Relaxed point defects in N2Sr2F2KClCa2 (R3m)

Each is one defect in a periodic cell, named by the atoms that it adds and removes. Nearby atoms may have rearranged, and its site needn't be the most stable one. Unless it was free, the lattice is the bulk crystal's, which may come from another functional.

Cl in place of one Sr atom (Ca14Cl8F14K7N14Sr13, charge -1), loosely relaxed in r2SCAN:
70
Lattice="-7.417 -6.4233 0 1.8542 -9.6349 0 0 -2.1411 15.8772" pbc="T T T"
N -1.874 -9.704 0.024
N -3.671 -6.45 0.037
Cl -6.206 -11.366 0.593
Sr -1.91 -11.831 1.382
Sr -3.683 -8.589 1.448
Sr 0.039 -8.601 1.438
Sr -5.565 -5.29 1.39
Sr -1.744 -5.348 1.365
Sr 0.027 -2.205 1.378
F 0.025 -10.724 3.067
F -5.521 -7.568 3.09
F -1.804 -7.453 3.09
F -3.748 -4.288 3.076
F -5.568 -14.204 3.184
F -3.449 -10.597 3.184
F -0.284 -4.101 3.248
K -3.794 -12.818 4.553
K -5.557 -9.749 4.558
K -3.695 -6.421 4.634
K 0.086 -6.358 4.551
K -5.516 -16.212 4.702
K -1.741 -9.555 4.713
K -2.012 -3.151 4.741
Cl -3.691 -14.965 6.765
Cl -5.559 -11.784 6.802
Cl -1.93 -11.737 6.821
Cl -3.737 -8.564 6.761
Cl 0.066 -8.532 6.801
Cl -1.836 -5.384 6.77
Cl 0.006 -2.204 6.813
Ca -5.554 -13.916 8.833
Ca -1.865 -13.912 8.796
Ca -3.717 -10.703 8.814
Ca 0.004 -10.7 8.811
Ca -5.567 -7.489 8.809
Ca -1.842 -7.495 8.802
Ca 0.008 -4.286 8.81
N -5.556 -16.059 10.043
N -3.716 -12.853 10.033
N -5.563 -9.636 10.021
N -1.849 -9.626 10
N -3.72 -6.415 9.994
N 0.008 -6.424 10.032
N -1.856 -3.203 9.98
Sr -3.696 -14.994 11.442
Sr -5.551 -11.767 11.432
Sr -1.855 -11.78 11.408
Sr -3.703 -8.562 11.391
Sr -0.006 -8.574 11.423
Sr -1.871 -5.332 11.376
Sr -0.009 -2.148 11.419
F -1.796 -13.879 13.011
F -0.069 -10.792 13.038
F -3.658 -10.613 13.028
F -5.511 -7.602 13.025
F -1.83 -7.387 13.028
F -0.053 -4.332 13.039
F -5.587 -13.898 13.147
Ca -0.143 -6.319 14.495
Ca -3.626 -6.482 14.626
Ca -0.027 -12.822 14.677
Ca -1.956 -9.782 14.679
Ca -5.544 -9.488 14.675
Ca -5.536 -15.953 14.804
Ca -3.769 -12.977 14.797
N -3.502 -15.127 15.706
N -5.459 -11.511 15.77
N -0.194 -8.795 15.762
N -1.797 -5.353 15.808
N -5.566 -18.176 15.875

Cl in place of one Sr atom (Ca14Cl8F14K7N14Sr13, charge -3), loosely relaxed in r2SCAN:
70
Lattice="-7.417 -6.4233 0 1.8542 -9.6349 0 0 -2.1411 15.8772" pbc="T T T"
N -3.704 -6.438 0.074
Sr -3.827 -8.732 1.337
Sr -1.679 -5.405 1.348
Sr -5.622 -5.219 1.345
Sr -1.924 -11.809 1.359
Sr 0.023 -8.521 1.353
Sr 0.064 -2.234 1.351
Cl -5.559 -11.681 2.323
F 0.01 -10.699 3.047
F -5.508 -7.646 3.08
F -1.745 -7.381 3.087
F -3.875 -4.257 3.08
F -5.616 -14.493 3.254
F -3.115 -10.459 3.286
F -0.534 -3.941 3.28
K -3.875 -12.772 4.494
K -5.537 -9.78 4.543
K -3.704 -6.421 4.519
K 0.137 -6.297 4.492
K -5.498 -16.39 4.708
K -1.567 -9.392 4.743
K -2.211 -3.074 4.727
Cl -3.689 -14.96 6.739
Cl -1.845 -5.384 6.74
Cl -3.735 -8.539 6.755
Cl -5.565 -11.782 6.856
Cl -1.987 -11.668 6.87
Cl 0.166 -8.492 6.878
Cl -0.034 -2.274 6.857
Ca -1.873 -13.916 8.801
Ca -3.732 -10.701 8.835
Ca -0.006 -10.689 8.813
Ca -5.578 -7.474 8.807
Ca -1.838 -7.484 8.808
Ca 0.001 -4.301 8.827
Ca -5.537 -13.906 8.885
N -1.87 -3.209 9.936
N -5.567 -16.048 10.035
N -5.572 -9.642 9.986
N -1.843 -9.613 9.974
N -3.726 -6.413 9.96
N 0.012 -6.427 10.043
N -3.72 -12.842 10.054
Sr -1.848 -11.775 11.405
Sr -3.711 -8.555 11.37
Sr -1.862 -5.341 11.4
Sr -0.014 -2.148 11.403
Sr -3.693 -15.006 11.467
Sr -5.565 -11.747 11.498
Sr -0.026 -8.566 11.477
F -1.744 -13.862 12.92
F -0.019 -10.838 12.925
F -3.582 -10.584 12.898
F -5.538 -7.65 12.909
F -2.008 -7.433 12.905
F -0.129 -4.195 12.92
F -5.562 -13.936 13.017
Ca -5.59 -15.95 14.74
Ca -3.799 -12.972 14.736
Ca 0.003 -12.871 14.686
Ca -1.99 -9.768 14.668
Ca -5.58 -9.47 14.66
Ca -3.54 -6.505 14.668
Ca 0.135 -6.492 14.735
N -5.545 -11.57 15.514
N -3.518 -15.136 15.554
N -0.196 -8.689 15.554
N -1.892 -11.865 15.856
N 1.816 -11.736 15.856
N -1.772 -5.37 15.858

Cl in place of one Sr atom (Ca14Cl8F14K7N14Sr13, charge -2, atomic moments summing to 0.7 μB), relaxed in r2SCAN:
70
Lattice="-7.417 -6.4233 0 1.8542 -9.6349 0 0 -2.1411 15.8772" pbc="T T T"
N -3.727 -6.533 0.035
Sr 0.023 -8.571 1.347
Sr -1.723 -5.469 1.344
Sr -1.886 -11.873 1.36
Sr -3.734 -8.778 1.396
Sr -5.599 -5.302 1.358
Sr 0.016 -2.292 1.412
Cl -5.59 -11.21 2.197
F 0.111 -10.711 3.025
F -1.786 -7.462 3.043
F -5.511 -7.582 3.061
F -3.925 -4.274 3.06
F -5.628 -14.321 3.158
F -0.732 -4.049 3.249
F -2.972 -10.556 3.253
K -3.929 -12.69 4.421
K 0.12 -6.231 4.416
K -3.672 -6.39 4.551
K -5.489 -16.228 4.695
K -5.591 -9.643 4.669
K -2.282 -3.034 4.741
K -1.552 -9.404 4.779
Cl -3.671 -14.908 6.714
Cl -1.842 -5.348 6.731
Cl -5.587 -11.748 6.82
Cl -3.721 -8.501 6.757
Cl -0.081 -2.186 6.817
Cl -2.011 -11.644 6.876
Cl 0.146 -8.442 6.857
Ca -1.875 -13.889 8.794
Ca -3.744 -10.68 8.829
Ca -0.022 -10.67 8.805
Ca -5.586 -7.461 8.793
Ca -1.847 -7.461 8.806
Ca -0.019 -4.277 8.807
Ca -5.556 -13.888 8.855
N -5.571 -16.036 10.022
N -3.736 -12.836 10.05
N -5.583 -9.621 9.983
N -1.86 -9.599 9.997
N -3.731 -6.398 9.978
N -0.009 -6.404 10.049
N -1.878 -3.195 9.962
Sr -3.708 -14.998 11.439
Sr -1.861 -11.763 11.391
Sr -0.024 -8.566 11.445
Sr -3.721 -8.546 11.379
Sr -1.877 -5.319 11.402
Sr -0.024 -2.138 11.396
Sr -5.579 -11.746 11.458
F -5.58 -13.948 13.035
F -1.818 -13.843 12.983
F -0.014 -10.836 12.964
F -3.667 -10.646 12.972
F -5.56 -7.665 12.98
F -1.949 -7.434 12.954
F -0.068 -4.187 12.986
Ca -3.633 -13.052 14.643
Ca -1.962 -9.815 14.638
Ca -3.58 -6.569 14.646
Ca -5.571 -15.988 14.736
Ca 0.047 -12.924 14.675
Ca -5.589 -9.524 14.657
Ca 0.039 -6.603 14.67
N -5.507 -11.672 15.502
N -3.516 -15.156 15.589
N -0.181 -8.729 15.579
N -1.872 -11.91 15.834
N -1.761 -5.447 15.827
N -0.005 -2.184 15.863

Cl in place of one Ca atom (Ca13Cl8F14K7N14Sr14, charge +1), relaxed in r2SCAN:
70
Lattice="-7.417 -6.4233 0 1.8542 -9.6349 0 0 -2.1411 15.8772" pbc="T T T"
N -3.495 -12.741 0.019
N -5.539 -9.696 0.003
N -3.767 -6.417 -0.001
N -0.242 -6.299 0.086
N -0.03 -0.278 0.075
Sr 0.033 -8.537 1.271
Sr -5.625 -11.777 1.37
Sr -1.788 -11.713 1.386
Sr -3.699 -8.578 1.382
Sr -5.597 -5.441 1.375
Sr -1.961 -5.333 1.441
Sr 0.004 -2.253 1.424
F -5.555 -13.927 2.971
F -3.744 -10.73 3.038
F -0.041 -10.74 3.048
F -5.566 -7.474 3.053
F -1.868 -7.514 3.059
F -3.773 -4.289 3.056
F 0.031 -4.323 3.082
K -5.596 -16.069 4.637
K -3.738 -12.854 4.659
K -5.557 -9.633 4.679
K -1.874 -9.647 4.658
K -0.005 -6.462 4.654
K -3.718 -6.432 4.677
K -1.87 -3.24 4.673
Cl -3.735 -15.001 6.77
Cl -5.585 -11.789 6.775
Cl -1.864 -11.793 6.774
Cl -3.71 -8.568 6.786
Cl -0.007 -8.585 6.778
Cl -1.856 -5.368 6.78
Cl -0.014 -2.142 6.77
Ca -3.715 -10.721 8.75
Ca -5.575 -13.941 8.794
Ca -1.871 -13.944 8.783
Ca 0.01 -10.718 8.797
Ca -5.572 -7.489 8.79
Ca -1.839 -7.51 8.782
Ca -0.014 -4.272 8.782
N -5.57 -16.06 10.043
N -3.734 -12.863 9.98
N -1.833 -9.652 9.98
N -5.578 -9.606 9.972
N -3.719 -6.412 10.006
N -0.021 -6.435 10.007
N -1.847 -3.213 10.012
Sr -3.689 -8.578 11.35
Sr -1.875 -11.792 11.374
Sr -5.586 -11.74 11.359
Sr -1.865 -5.344 11.394
Sr -3.74 -14.994 11.46
Sr 0.017 -8.579 11.461
Sr -0.002 -2.111 11.463
F -5.566 -13.563 13.017
F -0.268 -10.824 13.039
F -5.264 -7.689 13.019
F -1.893 -13.953 13.086
F -3.721 -10.732 13.113
F -1.857 -7.501 13.105
F -0.021 -4.257 13.088
Ca -0.019 -12.851 14.602
Ca -3.732 -12.734 14.579
Ca -1.851 -9.654 14.618
Ca -5.575 -9.644 14.628
Ca -3.621 -6.524 14.58
Ca 0.014 -6.435 14.633
Cl -4.877 -15.674 15.139
N -1.866 -11.766 15.85
N -1.889 -5.353 15.836

Cl in place of one Ca atom (Ca13Cl8F14K7N14Sr14, charge -1), relaxed in r2SCAN:
70
Lattice="-7.417 -6.4233 0 1.8542 -9.6349 0 0 -2.1411 15.8772" pbc="T T T"
N -1.837 -9.532 0.006
N -3.775 -6.41 0.018
N -1.865 -3.223 0.007
N -0.247 -6.264 0.104
N -3.514 -12.7 0.192
N -0.031 -0.223 0.196
Sr -5.493 -11.792 1.303
Sr 0.04 -8.572 1.316
Sr -5.682 -5.284 1.28
Sr -1.774 -11.682 1.444
Sr -3.753 -8.551 1.381
Sr -2.006 -5.293 1.409
Sr 0.009 -2.224 1.476
F -5.579 -13.895 3.047
F -3.749 -10.676 3.101
F 0.014 -10.648 3.148
F -5.531 -7.542 3.137
F -1.85 -7.491 3.078
F -0.009 -4.354 3.122
F -3.647 -4.276 3.136
K -5.524 -16.041 4.632
K -3.697 -12.852 4.608
K 0.005 -6.466 4.647
K -3.695 -6.435 4.649
K -5.575 -9.665 4.68
K -1.868 -9.619 4.651
K -1.812 -3.203 4.679
Cl -3.696 -14.996 6.743
Cl -5.554 -11.818 6.747
Cl -1.841 -11.784 6.732
Cl -1.821 -5.382 6.748
Cl -3.693 -8.567 6.762
Cl 0.021 -8.596 6.764
Cl 0.03 -2.124 6.766
Ca -5.546 -13.947 8.815
Ca -1.832 -13.949 8.768
Ca -3.681 -10.723 8.764
Ca 0.038 -10.736 8.82
Ca -5.533 -7.505 8.802
Ca -1.815 -7.516 8.817
Ca 0.026 -4.29 8.793
N -3.693 -12.876 9.914
N -1.819 -3.256 9.95
N -5.536 -16.083 10.022
N -1.802 -9.665 10
N -5.526 -9.634 9.957
N -3.673 -6.435 9.977
N 0.02 -6.449 10.036
Sr -3.697 -15.014 11.433
Sr -5.517 -11.762 11.353
Sr -1.862 -11.843 11.358
Sr -3.672 -8.58 11.377
Sr 0.039 -8.602 11.445
Sr -1.856 -5.358 11.397
Sr 0.02 -2.142 11.437
F -5.104 -13.564 12.923
F -0.093 -11.25 12.92
F -5.348 -7.664 13.027
F -1.876 -14.032 13.097
F -3.607 -10.635 13.063
F -1.822 -7.476 13.097
F 0.017 -4.302 13.127
Ca -2.061 -9.632 14.642
Cl 0.71 -8.977 14.594
Ca -0.086 -6.258 14.649
Ca -3.704 -12.889 14.677
Ca 0.037 -12.787 14.696
Ca -5.669 -9.575 14.703
Ca -3.806 -6.339 14.683
N -5.578 -11.813 15.872

Cl in place of one Ca atom (Ca13Cl8F14K7N14Sr14, charge -3), relaxed in r2SCAN:
70
Lattice="-7.417 -6.4233 0 1.8542 -9.6349 0 0 -2.1411 15.8772" pbc="T T T"
N -1.905 -9.592 0.042
N -5.623 -9.686 0.069
N -3.864 -6.434 0.083
N -1.951 -3.23 0.102
N -0.092 -0.278 0.114
N -3.549 -12.755 0.291
N -0.364 -6.306 0.276
Sr 0 -8.518 1.236
Sr -5.673 -11.898 1.293
Sr -5.782 -5.346 1.265
Sr -3.787 -8.567 1.424
Sr -1.827 -11.699 1.519
Sr -2.107 -5.323 1.523
Sr -0.061 -2.247 1.455
F -5.626 -13.969 3.12
F -3.731 -10.65 3.209
F -0.003 -10.736 3.243
F -5.586 -7.526 3.177
F -1.988 -7.549 3.201
F -0.011 -4.313 3.241
F -3.713 -4.247 3.319
K -5.571 -16.087 4.639
K -3.783 -12.846 4.613
K -0.065 -6.494 4.59
K -5.583 -9.654 4.667
K -1.868 -9.653 4.674
K -3.765 -6.437 4.681
K -1.828 -3.234 4.722
Cl -3.74 -15.024 6.743
Cl -5.632 -11.816 6.727
Cl -1.873 -11.815 6.729
Cl -3.727 -8.598 6.767
Cl 0.001 -8.612 6.754
Cl -1.846 -5.411 6.761
Cl 0.017 -2.162 6.801
Ca -5.547 -13.978 8.793
Ca -1.848 -13.968 8.757
Ca -3.734 -10.771 8.753
Ca 0.015 -10.794 8.79
Ca -5.562 -7.53 8.838
Ca -1.85 -7.54 8.773
Ca 0.031 -4.331 8.849
N -3.71 -12.908 9.77
N -1.877 -9.71 9.892
N -3.677 -6.449 9.935
N -5.563 -16.137 9.974
N -5.569 -9.686 10
N 0.024 -6.506 9.983
N -1.824 -3.273 9.971
Sr -1.878 -11.854 11.336
Sr -0.075 -8.694 11.329
Sr -3.65 -14.998 11.44
Sr -5.48 -11.843 11.442
Sr -3.698 -8.585 11.374
Sr -1.796 -5.421 11.388
Sr 0.013 -2.126 11.515
F -3.585 -12.827 12.657
F -0.208 -11.045 12.933
F -5.354 -7.535 12.915
F 0.025 -4.302 13.022
F -1.811 -7.606 13.058
F -3.351 -4.703 13.133
F -3.823 -10.247 13.161
Cl -5.799 -14.402 13.407
Ca -0.05 -12.878 14.696
Ca -5.656 -9.682 14.711
Ca -1.987 -9.568 14.734
Ca -0.218 -6.503 14.816
Ca -3.851 -6.368 14.774
Ca -3.748 -12.904 14.853

Cl in place of one Ca atom (Ca13Cl8F14K7N14Sr14, charge +2, atomic moments summing to 0.7 μB), loosely relaxed in r2SCAN:
70
Lattice="-7.417 -6.4233 0 1.8542 -9.6349 0 0 -2.1411 15.8772" pbc="T T T"
Sr -5.543 -11.784 1.375
Sr -1.846 -11.785 1.374
Sr -3.705 -8.571 1.384
Sr 0.01 -8.577 1.398
Sr -5.558 -5.361 1.382
Sr -1.825 -5.363 1.407
Sr 0.009 -2.152 1.386
F -5.55 -13.917 3.032
F -3.716 -10.719 3.048
F -5.562 -7.49 3.042
F -1.816 -7.514 3.043
F -3.701 -4.265 3.043
F 0.014 -10.718 3.057
F -0.006 -4.294 3.064
K -1.852 -9.66 4.646
K -3.659 -6.437 4.598
K -5.555 -16.025 4.684
K -3.744 -12.863 4.677
K -5.583 -9.62 4.656
K 0.034 -6.446 4.688
K -1.858 -3.205 4.665
Cl -3.586 -15.052 6.728
Cl -1.918 -11.815 6.831
Cl -5.582 -11.732 6.81
Cl -3.707 -8.558 6.795
Cl -0.046 -8.582 6.811
Cl -1.837 -5.353 6.813
Cl -0.018 -2.081 6.843
Ca -0.144 -10.701 8.655
Ca -3.807 -10.63 8.67
Ca -1.87 -7.501 8.736
Ca -5.472 -7.44 8.721
Ca -3.685 -4.383 8.724
Ca -0.019 -4.224 8.716
Cl -5.171 -14.139 9.444
N -5.385 -15.773 10.044
N -3.863 -13.135 10.032
N -1.881 -9.673 9.958
N -5.578 -9.624 9.969
N -3.726 -6.409 10.045
N -1.894 -3.128 9.972
N -0.243 -6.285 10.141
Sr -5.64 -11.76 11.404
Sr -1.841 -11.737 11.397
Sr -3.702 -8.608 11.405
Sr -0.053 -8.503 11.397
Sr -0.004 -2.134 11.365
Sr -1.912 -5.266 11.474
Sr -3.545 -15.085 11.682
F -5.603 -13.916 12.919
F -3.761 -10.801 12.931
F -0.039 -10.656 12.886
F 0.028 -4.146 12.931
F -1.827 -13.815 12.999
F -5.606 -7.574 12.984
F -1.848 -7.511 12.997
Ca -5.563 -16.071 14.688
Ca 0.01 -12.853 14.69
Ca -3.693 -12.819 14.675
Ca -5.573 -9.633 14.67
Ca -1.832 -9.631 14.69
Ca -3.655 -6.469 14.72
Ca 0.02 -6.455 14.693
N -3.692 -14.996 15.79
N -5.556 -11.778 15.832
N -1.844 -11.773 15.838
N -7.414 -8.567 15.843
N -3.691 -8.576 15.85
N 0.011 -8.574 15.845
N -1.837 -5.366 15.833

Cl in place of one Ca atom (Ca13Cl8F14K7N14Sr14, charge -2, atomic moments summing to 0.7 μB), relaxed in r2SCAN:
70
Lattice="-7.417 -6.4233 0 1.8542 -9.6349 0 0 -2.1411 15.8772" pbc="T T T"
N -5.628 -9.662 0.052
N -1.905 -9.614 0.057
N -3.841 -6.444 0.094
N -1.908 -3.2 0.118
N -0.094 -0.212 0.121
N -3.538 -12.8 0.285
N -0.348 -6.349 0.269
Sr -5.661 -11.921 1.254
Sr -0.076 -8.535 1.342
Sr -3.786 -8.585 1.433
Sr -5.684 -5.347 1.361
Sr -1.838 -11.72 1.523
Sr -2.069 -5.323 1.512
Sr -0.03 -2.23 1.453
F -5.621 -13.95 3.099
F -3.733 -10.663 3.174
F 0 -10.702 3.194
F -1.935 -7.55 3.153
F -5.599 -7.525 3.152
F -3.757 -4.294 3.248
F -0.034 -4.273 3.162
K -3.776 -12.85 4.64
K -0.047 -6.457 4.604
K -5.576 -16.076 4.664
K -5.592 -9.664 4.664
K -1.877 -9.648 4.687
K -3.749 -6.462 4.682
K -1.86 -3.232 4.701
Cl -3.724 -15.027 6.74
Cl -5.624 -11.81 6.729
Cl -1.871 -11.81 6.727
Cl -0.01 -8.593 6.749
Cl -3.74 -8.6 6.766
Cl -1.853 -5.401 6.753
Cl -0.002 -2.168 6.785
Ca -1.858 -13.965 8.749
Ca -3.734 -10.767 8.749
Ca -5.554 -13.97 8.779
Ca 0.01 -10.786 8.787
Ca -5.571 -7.531 8.833
Ca -1.859 -7.537 8.769
Ca 0.025 -4.323 8.841
N -3.717 -12.907 9.771
N -1.878 -9.701 9.903
N -3.686 -6.444 9.946
N -5.567 -16.126 9.981
N -5.574 -9.682 10.013
N 0.015 -6.5 9.989
N -1.831 -3.27 9.976
Sr -1.89 -11.847 11.324
Sr -0.07 -8.675 11.328
Sr -3.671 -15 11.427
Sr -5.492 -11.847 11.413
Sr -3.703 -8.582 11.367
Sr -1.813 -5.413 11.38
Sr -0.009 -2.133 11.488
F -3.605 -12.831 12.654
F -0.236 -11.082 12.986
F -5.329 -7.564 13.001
F -1.821 -7.576 13.114
F 0.012 -4.312 13.096
F -3.789 -10.244 13.191
F -3.339 -4.679 13.18
Cl -5.798 -14.461 13.467
Ca -0.119 -12.878 14.666
Ca -5.581 -9.676 14.673
Ca -1.963 -9.602 14.708
Ca -3.844 -6.416 14.74
Ca -3.739 -12.912 14.837
Ca -0.211 -6.452 14.765

N in place of one F atom (Ca14Cl7F13K7N15Sr14, charge -2), relaxed in r2SCAN:
70
Lattice="-7.417 -6.4233 0 1.8542 -9.6349 0 0 -2.1411 15.8772" pbc="T T T"
N -3.691 -12.861 0.062
N -5.558 -9.611 0.065
N -0.019 -6.431 0.065
Sr -1.863 -11.756 1.338
Sr -3.69 -8.574 1.341
Sr 0.024 -8.574 1.337
Sr -5.577 -5.365 1.34
Sr -1.858 -5.338 1.34
Sr -0.021 -2.165 1.335
Sr -5.563 -11.778 1.39
F -5.556 -13.921 3.114
F -3.714 -10.7 3.113
F 0.001 -10.702 3.119
F -5.561 -7.48 3.116
F -1.861 -7.499 3.12
F -3.695 -4.284 3.118
F -0.007 -4.287 3.113
K -5.562 -16.064 4.646
K -3.699 -12.85 4.639
K -5.568 -9.623 4.639
K -1.858 -9.638 4.644
K -3.706 -6.419 4.642
K -0.007 -6.43 4.641
K -1.853 -3.207 4.647
Cl -3.707 -14.984 6.744
Cl -5.566 -11.774 6.733
Cl -1.854 -11.776 6.748
Cl -3.709 -8.562 6.74
Cl -0.004 -8.567 6.744
Cl -1.854 -5.348 6.746
Cl -0.004 -2.143 6.746
Ca -5.563 -13.914 8.809
Ca -1.857 -13.927 8.825
Ca -3.731 -10.706 8.815
Ca -0.004 -10.692 8.826
Ca -5.558 -7.474 8.813
Ca -1.84 -7.506 8.819
Ca 0.011 -4.274 8.824
N -5.563 -16.07 9.948
N -3.697 -12.839 9.942
N -0.012 -6.407 9.946
N -1.878 -9.662 9.983
N -5.576 -9.6 9.987
N -3.681 -6.427 9.98
N -1.858 -3.207 10.017
Sr -1.875 -11.775 11.401
Sr -3.707 -8.563 11.388
Sr -1.85 -5.366 11.397
Sr 0.005 -2.126 11.399
Sr -3.78 -14.938 11.472
Sr -5.563 -11.86 11.471
Sr 0.072 -8.522 11.466
F -1.765 -13.958 13.077
N -5.566 -13.918 13.121
F -0.097 -10.757 13.075
F -3.677 -10.608 13.077
F -5.499 -7.563 13.076
F -1.949 -7.5 13.079
F -0.011 -4.175 13.066
Ca -5.557 -15.893 14.578
Ca -3.856 -12.934 14.573
Ca 0.003 -12.847 14.628
Ca -1.855 -9.657 14.648
Ca -5.574 -9.627 14.645
Ca 0.146 -6.512 14.579
Ca -3.691 -6.424 14.646
N -1.824 -11.752 15.864
N -3.71 -8.567 15.861
N -1.894 -5.34 15.865
N 0.008 -2.18 15.863

N in place of one F atom (Ca14Cl7F13K7N15Sr14, charge -1, atomic moments summing to 0.7 μB), relaxed in r2SCAN:
70
Lattice="-7.417 -6.4233 0 1.8542 -9.6349 0 0 -2.1411 15.8772" pbc="T T T"
N -3.7 -12.851 0.018
N -5.56 -9.624 0.021
N -0.007 -6.424 0.018
Sr -1.863 -11.768 1.347
Sr -3.698 -8.574 1.348
Sr 0.014 -8.563 1.344
Sr -5.572 -5.356 1.349
Sr -1.852 -5.346 1.347
Sr -0.007 -2.158 1.344
Sr -5.562 -11.778 1.372
F -5.559 -13.921 3.097
F -3.711 -10.704 3.094
F 0 -10.701 3.088
F -5.562 -7.485 3.091
F -1.856 -7.495 3.094
F -3.699 -4.282 3.092
F -0.004 -4.283 3.095
K -3.703 -12.851 4.647
K -5.564 -9.628 4.647
K -1.858 -9.637 4.649
K -3.707 -6.42 4.646
K -0.002 -6.426 4.649
K -5.564 -16.065 4.651
K -1.854 -3.205 4.652
Cl -3.706 -14.99 6.758
Cl -5.564 -11.774 6.753
Cl -1.859 -11.774 6.764
Cl -3.709 -8.56 6.767
Cl -0.007 -8.563 6.757
Cl -1.857 -5.354 6.764
Cl 0.001 -2.143 6.764
Ca -5.563 -13.918 8.806
Ca -1.858 -13.916 8.817
Ca -3.725 -10.712 8.814
Ca -0.001 -10.696 8.815
Ca -5.566 -7.479 8.815
Ca -1.841 -7.501 8.82
Ca 0.004 -4.28 8.816
N -5.568 -16.063 9.978
N -3.706 -12.844 9.975
N -1.872 -9.652 10
N -5.574 -9.615 10.002
N -3.695 -6.421 9.999
N -0.004 -6.416 9.979
N -1.857 -3.207 10.01
Sr -3.747 -14.963 11.444
Sr -5.561 -11.815 11.445
Sr -1.868 -11.781 11.406
Sr -3.71 -8.563 11.4
Sr 0.031 -8.547 11.443
Sr -1.85 -5.359 11.402
Sr 0 -2.13 11.406
N -5.564 -13.916 13.121
F -1.778 -13.943 13.076
F -0.07 -10.752 13.076
F -3.671 -10.63 13.083
F -5.52 -7.557 13.085
F -1.937 -7.492 13.084
F -0.015 -4.201 13.07
Ca -5.556 -15.982 14.598
Ca -3.776 -12.884 14.596
Ca 0.002 -12.846 14.623
Ca -1.857 -9.651 14.641
Ca -5.571 -9.625 14.638
Ca 0.068 -6.464 14.6
Ca -3.691 -6.425 14.64
N -1.837 -11.766 15.854
N -3.71 -8.566 15.861
N -1.873 -5.344 15.854
N 0.003 -2.16 15.855

N in place of one Cl atom (Ca14Cl6F14K7N15Sr14, charge -2), relaxed in r2SCAN:
70
Lattice="-7.417 -6.4233 0 1.8542 -9.6349 0 0 -2.1411 15.8772" pbc="T T T"
Sr -5.561 -11.779 1.388
Sr -1.865 -11.785 1.381
Sr -3.713 -8.571 1.377
Sr -0.003 -8.549 1.376
Sr -1.842 -5.363 1.381
Sr -5.561 -5.336 1.383
Sr 0.013 -2.147 1.373
F -5.565 -7.492 3.034
F -1.847 -7.5 3.042
F -3.7 -4.276 3.039
F -5.564 -13.901 3.064
F -3.721 -10.711 3.06
F 0.003 -10.702 3.052
F 0.023 -4.284 3.059
K -5.546 -16.047 4.618
K -1.869 -9.632 4.621
K -3.704 -6.424 4.595
K -1.843 -3.23 4.617
K -3.925 -12.725 4.995
K -5.551 -9.889 5.002
K 0.223 -6.285 4.998
Cl -3.676 -15.085 6.747
Cl -1.759 -11.766 6.742
Cl -0.033 -8.646 6.74
Cl -3.636 -8.49 6.745
Cl -1.944 -5.333 6.745
Cl -0.047 -2.068 6.74
N -5.559 -11.782 7.04
Ca -5.557 -13.685 8.53
Ca -3.913 -10.817 8.522
Ca 0.212 -4.401 8.522
Ca -1.847 -13.901 8.785
Ca 0.009 -10.704 8.801
Ca -5.573 -7.506 8.784
Ca -1.835 -7.506 8.79
N -5.539 -16.139 10.013
N -3.701 -12.852 9.991
N -5.554 -9.627 10.002
N -1.79 -9.585 10.011
N -3.71 -6.422 9.987
N -0.006 -6.412 9.998
N -1.93 -3.185 10.013
Sr -3.735 -14.977 11.321
Sr -5.556 -11.778 11.323
Sr -1.898 -11.732 11.33
Sr -3.69 -8.591 11.316
Sr 0.066 -8.548 11.323
Sr -1.837 -5.328 11.321
Sr -0.018 -2.207 11.328
F -5.542 -13.914 13.114
F -1.854 -13.918 13.148
F -3.714 -10.682 13.117
F -5.554 -7.507 13.14
F -1.851 -7.481 13.146
F -0.009 -4.295 13.115
F -0.003 -10.702 13.154
Ca -5.556 -16.065 14.633
Ca -3.712 -12.857 14.63
Ca -0.006 -12.84 14.642
Ca -5.556 -9.623 14.633
Ca -1.848 -9.631 14.635
Ca -3.699 -6.427 14.623
Ca -0.003 -6.419 14.634
N -3.705 -14.984 15.855
N -5.562 -11.775 15.852
N -1.856 -11.777 15.865
N -7.411 -8.56 15.869
N -3.708 -8.562 15.87
N 0.006 -8.561 15.852
N -1.854 -5.354 15.872

N in place of one Cl atom (Ca14Cl6F14K7N15Sr14, charge -1, atomic moments summing to 0.6 μB), relaxed in r2SCAN:
70
Lattice="-7.417 -6.4233 0 1.8542 -9.6349 0 0 -2.1411 15.8772" pbc="T T T"
Sr -5.562 -11.772 1.373
Sr -1.863 -11.788 1.375
Sr -3.725 -8.574 1.372
Sr -0.001 -8.552 1.373
Sr -1.837 -5.36 1.378
Sr -5.557 -5.341 1.377
Sr 0.018 -2.151 1.372
F -5.559 -13.896 3.077
F -3.716 -10.708 3.083
F 0.004 -10.707 3.051
F -5.56 -7.537 3.064
F -1.812 -7.47 3.065
F -3.742 -4.272 3.069
F 0.012 -4.283 3.072
K -5.542 -16.061 4.624
K -1.84 -9.607 4.631
K -3.708 -6.444 4.618
K -1.871 -3.226 4.632
K -3.852 -12.763 4.891
K -5.578 -9.837 4.889
K 0.181 -6.293 4.888
Cl -0.044 -2.089 6.75
Cl -3.677 -15.051 6.759
Cl -1.796 -11.747 6.757
Cl -3.686 -8.565 6.758
Cl 0.008 -8.569 6.752
Cl -1.915 -5.358 6.76
N -5.579 -11.769 6.983
Ca -5.533 -13.752 8.641
Ca -3.854 -10.806 8.645
Ca 0.134 -4.347 8.632
Ca -1.839 -13.91 8.784
Ca 0.004 -10.701 8.782
Ca -5.569 -7.491 8.778
Ca -1.851 -7.506 8.776
N -5.548 -16.085 9.989
N -3.708 -12.849 10.006
N -5.559 -9.634 9.996
N -1.827 -9.609 9.989
N -3.704 -6.424 9.989
N 0.005 -6.42 9.982
N -1.882 -3.201 9.991
Sr -3.725 -14.988 11.347
Sr -1.871 -11.747 11.339
Sr -3.7 -8.591 11.338
Sr 0.04 -8.556 11.338
Sr -1.835 -5.338 11.339
Sr -0.007 -2.17 11.339
Sr -5.566 -11.771 11.37
F -5.553 -13.906 13.083
F -1.843 -13.916 13.112
F -3.711 -10.69 13.092
F 0.001 -10.707 13.115
F -5.556 -7.508 13.115
F -1.85 -7.48 13.114
F -0.005 -4.29 13.087
Ca -5.563 -16.067 14.632
Ca -3.704 -12.856 14.635
Ca -0.007 -12.841 14.649
Ca -5.552 -9.625 14.641
Ca -1.845 -9.637 14.641
Ca -3.699 -6.421 14.634
Ca -0.004 -6.424 14.636
N -3.711 -14.989 15.849
N -5.558 -11.779 15.837
N 0.005 -8.562 15.848
N -1.858 -11.777 15.866
N -7.411 -8.561 15.864
N -3.702 -8.561 15.867
N -1.852 -5.353 15.865
